Relaxed structures: Pmmn RuB2(001) on P63/mmc WS2(0001)

2 cells of RuB2(001) on 3 of WS2(0001), with [1-10] along [1-100]; the film is strained by +2.3% and −4.1% in the plane and +0.5% along its normal. The learned potential PET-MAD placed the film on the substrate, for up to three pairs of terminations. DFT then relaxed up to 6 Å on each side of the interface, with the rest of the substrate held and the rest of the film rigid, and the same atoms of each slab alone.

The interface (24 B, 12 Ru, 24 S and 12 W atoms), relaxed in r2SCAN+rVV10:
72
Lattice="0 5.4861 0 -4.7511 -2.7431 0 0 0 48" pbc="T T F"
S -4.75 0.913 6.658
S -1.582 0.913 6.658
S -3.166 3.656 6.658
W -3.168 1.827 8.219
W -0.001 1.827 8.219
W -1.584 4.57 8.219
S -3.167 -1.829 9.782
S -1.584 0.914 9.782
S 0 3.657 9.782
S -1.584 -0.914 12.834
S -3.167 1.829 12.834
S 0 1.829 12.834
W -3.167 -1.829 14.396
W -1.584 0.914 14.396
W 0 3.657 14.396
S -1.584 -0.914 15.958
S -3.167 1.829 15.958
S 0 1.829 15.958
S -3.167 -1.829 19.044
S -1.584 0.914 19.044
S 0 3.657 19.044
W -1.584 -0.914 20.606
W -3.167 1.829 20.606
W 0 1.829 20.606
S -3.167 -1.829 22.167
S -1.584 0.914 22.167
S 0 3.657 22.167
S -3.143 1.827 25.237
S -1.547 4.574 25.229
S -4.74 -0.901 25.251
W -4.729 0.936 26.821
W -1.573 0.905 26.805
W -3.131 3.663 26.782
S -4.718 -0.922 28.348
S -3.114 1.865 28.389
S -1.572 4.55 28.387
Ru -0.129 1.554 30.699
Ru -2.514 2.903 30.663
B -2.937 -0.571 31.419
B -2.066 0.905 31.413
B -4.475 2.294 31.414
B -0.566 3.547 31.416
B -4.425 -0.404 32.586
B -0.586 0.756 32.595
B -2.97 2.119 32.563
B -2.047 3.714 32.575
Ru -2.503 0.173 33.445
Ru -0.13 4.288 33.446
Ru -2.509 2.922 34.648
Ru -0.134 1.55 34.657
B -2.965 -0.608 35.495
B -2.052 0.961 35.494
B -4.428 2.333 35.494
B -0.59 3.507 35.495
B -4.426 -0.41 36.628
B -0.59 0.764 36.628
B -2.965 2.136 36.628
B -2.05 3.705 36.628
Ru -2.506 0.177 37.469
Ru -0.13 4.292 37.469
Ru -0.135 1.551 38.663
Ru -2.51 2.923 38.663
B -2.975 -0.628 39.53
B -2.045 0.988 39.53
B -4.421 2.359 39.53
B -0.6 3.487 39.53
B -4.461 -0.456 40.708
B -0.559 0.818 40.713
B -2.934 2.19 40.713
B -2.085 3.659 40.708
Ru -2.51 0.179 41.365
Ru -0.134 4.294 41.365

The strained slab of Pmmn RuB2(001) alone (24 B and 12 Ru atoms), relaxed in r2SCAN+rVV10:
36
Lattice="0 5.4861 0 -4.7511 -2.7431 0 0 0 24" pbc="T T F"
Ru -0.116 1.548 6.678
Ru -2.492 2.92 6.678
B -2.922 -0.569 7.341
B -2.061 0.922 7.342
B -4.437 2.294 7.342
B -0.546 3.546 7.341
B -4.4 -0.386 8.522
B -0.583 0.74 8.522
B -2.958 2.111 8.522
B -2.025 3.728 8.522
Ru -2.491 0.177 9.383
Ru -0.116 4.291 9.383
Ru -0.116 1.548 10.584
Ru -2.491 2.92 10.584
B -2.948 -0.608 11.433
B -2.035 0.961 11.433
B -4.41 2.332 11.433
B -0.573 3.506 11.433
B -4.408 -0.41 12.567
B -0.573 0.764 12.567
B -2.948 2.135 12.567
B -2.033 3.705 12.567
Ru -2.488 0.177 13.408
Ru -0.113 4.291 13.408
Ru -0.117 1.551 14.602
Ru -2.493 2.922 14.602
B -2.958 -0.628 15.469
B -2.028 0.987 15.469
B -4.404 2.359 15.469
B -0.583 3.486 15.469
B -4.443 -0.456 16.647
B -2.068 3.659 16.647
B -0.541 0.818 16.652
B -2.917 2.189 16.652
Ru -2.493 0.178 17.304
Ru -0.117 4.293 17.304
